Relaxed structures from a DFT study of the gas-phase reaction C6H5NH2 + SiH(NH2)3 → H2 + Si(NH2)3(NHC6H5); second reactant: a molecular model of a hydride on nitride, surface modeled: silicon nitride

They can include metastable forms and fragments. Learned potentials proposed many of the starting structures.

A free molecule (6 C, 12 H, 4 N and 1 Si atoms, singlet), relaxed in ωB97X-D3(BJ):
23
pbc="F F F"
N 0.767 -2.491 1.348
H -0.2 -2.776 1.36
H 1.128 -2.375 2.282
Si 1.331 -1.481 0.084
N 3.043 -1.499 0.263
H 3.488 -2.372 0.501
H 3.623 -0.961 -0.362
N 0.556 -2.094 -1.316
H 0.566 -3.08 -1.525
H 0.481 -1.529 -2.147
N 1.006 0.221 0.097
H 1.768 0.79 0.434
C -0.198 0.927 0.006
C -0.206 2.322 0.188
H 0.737 2.838 0.398
C -1.392 3.048 0.106
H -1.368 4.132 0.254
C -2.602 2.404 -0.164
H -3.533 2.974 -0.231
C -2.601 1.02 -0.344
H -3.539 0.497 -0.554
C -1.419 0.284 -0.262
H -1.436 -0.797 -0.415
